Relaxed point defects in Hf5MoN6 (C2/m)

Each is one defect in a periodic cell, named by the atoms that it adds and removes. Nearby atoms may have rearranged, and its site needn't be the most stable one. Unless it was free, the lattice is the bulk crystal's, which may come from another functional.

Cd in place of one Hf atom (CdHf29Mo6N36), relaxed in r2SCAN:
72
Lattice="0 9.5512 0 -6.4601 -4.7756 -5.1951 -3.6211 0 10.3665" pbc="T T T"
N -5.516 -3.086 -3.858
N -5.495 0 -3.895
N -5.516 3.086 -3.858
Hf -4.579 -1.549 -2.567
Hf -4.579 1.549 -2.567
Mo -4.429 4.776 -2.609
N -6.375 4.776 -1.364
N -6.401 -1.643 -1.263
N -6.401 1.643 -1.263
N -3.665 3.103 -1.255
N -3.665 6.448 -1.255
N -3.767 0 -1.212
Hf -2.785 4.776 -0.067
Hf -2.732 -1.523 -0.014
Hf -5.51 0 0.011
Cd 0 0 0
Hf -2.732 1.523 -0.014
Hf -5.578 3.266 0.041
Hf 0 3.254 0
Hf -5.578 6.285 0.041
Hf 0 6.298 0
N -1.846 3.144 1.245
N -4.471 4.776 1.245
N -1.846 6.407 1.245
N -7.386 -3.119 1.279
N -4.6 -1.628 1.275
N -7.279 0 1.289
N -4.6 1.628 1.275
N -7.386 3.119 1.279
N -1.879 0 1.356
Mo -6.317 4.776 2.49
Hf -6.443 -1.585 2.595
Hf -6.443 1.585 2.595
Hf -0.916 1.562 2.623
Hf -3.638 3.191 2.576
Mo -0.911 4.776 2.61
Hf -3.638 6.36 2.576
Hf -0.916 7.989 2.623
Mo -3.764 0 2.681
N -8.202 4.776 3.815
N -8.235 -1.631 3.926
N -5.61 0 3.927
N -8.235 1.631 3.926
N -2.695 1.656 3.893
N -5.481 3.148 3.897
N -2.802 4.776 3.882
N -5.481 6.403 3.897
N -2.695 7.895 3.893
Hf -4.503 -1.51 5.13
Hf -4.503 1.51 5.13
Hf -7.297 0 5.239
Hf -1.811 0 5.183
Hf -7.35 3.253 5.185
Hf -1.811 3.276 5.183
Hf -4.571 4.776 5.161
Hf -7.35 6.299 5.185
Hf -1.811 6.275 5.183
N -6.416 -1.672 6.427
N -6.416 1.672 6.427
N -3.681 3.132 6.435
N -6.314 4.776 6.384
N -3.681 6.419 6.435
N -3.706 0 6.536
Hf -2.705 1.562 7.744
Hf -5.503 3.226 7.738
Hf -5.503 6.325 7.738
Hf -2.705 7.989 7.744
Mo -5.652 0 7.78
Mo -2.71 4.776 7.756
N -4.565 1.689 9.03
N -4.565 7.862 9.03
N -4.587 4.776 9.066

Cd in place of one Mo atom (CdHf30Mo5N36), relaxed in r2SCAN:
72
Lattice="0 9.5512 0 -6.4601 -4.7756 -5.1951 -3.6211 0 10.3665" pbc="T T T"
N -5.545 -3.165 -3.92
N -5.471 0.002 -3.896
N -5.545 3.169 -3.919
Hf -4.563 -1.605 -2.634
Cd -7.345 0.002 -2.576
Hf -4.562 1.609 -2.634
Mo -4.623 4.778 -2.479
N -3.719 0.002 -1.329
N -3.638 3.103 -1.261
N -6.52 4.778 -1.26
N -3.638 6.453 -1.261
N -6.397 -1.658 -1.244
N -6.397 1.662 -1.244
Hf -5.463 3.261 -0.052
Hf -5.463 6.294 -0.052
Hf -2.747 -1.522 0.037
Hf -2.747 1.526 0.037
Hf -8.25 4.778 0.023
Hf -2.775 4.778 -0.044
Hf -5.467 0.002 0.056
N -7.343 -3.159 1.269
N -4.623 -1.655 1.256
N -7.231 0.002 1.275
N -1.732 0.002 1.256
N -4.623 1.659 1.256
N -1.856 3.123 1.259
N -7.343 3.163 1.269
N -1.856 6.432 1.259
N -4.603 4.777 1.364
Mo -9.109 0.001 2.434
Mo -3.617 0.002 2.462
Hf -9.174 -3.175 2.594
Hf -6.409 -1.591 2.6
Hf -0.912 1.538 2.597
Hf -6.409 1.596 2.6
Hf -9.173 3.18 2.594
Hf -3.678 3.188 2.591
Hf -3.678 6.367 2.591
Hf -0.912 8.017 2.597
Mo -6.525 4.777 2.704
N -8.241 -1.61 3.881
N -5.445 0.002 3.855
N -8.241 1.613 3.881
N -2.719 1.611 3.932
N -5.447 3.132 3.91
N -8.375 4.778 3.902
N -2.784 4.778 3.916
N -5.447 6.422 3.91
N -2.719 7.944 3.932
Hf -7.296 3.267 5.121
Hf -7.297 6.288 5.121
Hf -10.077 -4.774 5.168
Hf -4.606 -1.52 5.234
Hf -7.311 0.002 5.177
Hf -4.607 1.524 5.235
Hf -1.837 3.263 5.248
Hf -4.578 4.777 5.199
Hf -1.837 6.292 5.248
N -6.441 -1.673 6.416
N -6.441 1.677 6.416
N -3.55 0.002 6.466
N -3.684 3.13 6.467
N -6.43 4.778 6.502
N -3.684 6.425 6.467
Mo -5.461 0.002 7.627
Hf -5.504 3.196 7.788
Hf -5.504 6.359 7.788
N -4.523 4.777 8.995
N -4.55 1.597 9.076
N -4.55 7.959 9.076
Hf -3.62 3.275 10.341
Hf -3.62 6.28 10.341

Cd in place of one N atom (CdHf30Mo6N35), relaxed in r2SCAN:
72
Lattice="0 9.5512 0 -6.4601 -4.7756 -5.1951 -3.6211 0 10.3665" pbc="T T T"
Cd -5.424 -3.401 -3.856
N -5.453 0.027 -3.937
N -5.566 3.107 -3.944
Mo -7.244 0.062 -2.586
Hf -4.625 1.577 -2.609
Hf -7.344 3.203 -2.609
Hf -4.541 -1.429 -2.519
Mo -4.529 4.684 -2.115
N -6.531 4.765 -1.255
N -6.444 -1.61 -1.228
N -3.731 0.051 -1.219
N -6.409 1.679 -1.232
N -3.598 2.998 -1.229
N -3.651 6.443 -1.232
Hf -2.755 -1.57 -0.028
Hf -5.54 0.022 -0.014
Hf -2.736 1.542 0.026
Hf -5.49 3.247 0.016
Hf -0.044 3.291 -0.022
Hf -8.256 4.777 0.01
Hf -2.766 4.75 0
Hf -5.513 6.294 -0.017
Hf -0.013 6.273 0.02
N -7.369 -3.119 1.247
N -4.573 -1.602 1.246
N -7.243 0.011 1.282
N -1.832 -0.028 1.307
N -4.597 1.619 1.294
N -7.372 3.156 1.278
N -1.875 3.189 1.316
N -4.548 4.802 1.345
N -1.826 6.405 1.257
Hf -9.166 -3.182 2.582
Hf -6.366 -1.581 2.568
Hf -6.419 1.597 2.59
Hf -3.677 3.216 2.611
Mo -6.451 4.796 2.564
Hf -3.601 6.374 2.588
Mo -3.694 -0.001 2.674
Hf -1.097 1.587 2.707
N -8.26 -1.567 3.805
N -8.342 4.732 3.792
N -5.325 6.418 3.812
N -5.585 0.027 3.894
N -8.24 1.615 3.886
N -5.492 3.159 3.909
N -2.696 4.774 3.854
N -2.665 7.915 3.925
N -2.78 1.677 4.002
Hf -7.13 6.267 4.882
Hf -4.556 -1.504 5.116
Hf -7.352 3.309 5.14
Hf -7.35 -0.051 5.163
Hf -4.592 1.537 5.162
Hf -1.841 3.293 5.244
Hf -4.538 4.806 5.188
Hf -1.849 6.305 5.236
N -6.384 -1.581 6.434
N -6.435 1.627 6.445
N -3.727 6.453 6.408
N -3.636 0 6.462
N -3.698 3.126 6.464
N -6.402 4.721 6.459
Mo -2.682 4.832 7.618
Hf -5.525 6.337 7.688
Hf -2.764 7.906 7.729
Hf -5.486 3.193 7.765
Mo -5.457 -0.003 7.866
N -4.591 4.794 9.003
N -4.574 7.76 9.021
N -4.537 1.677 9.057
Hf -3.797 -0.104 10.073
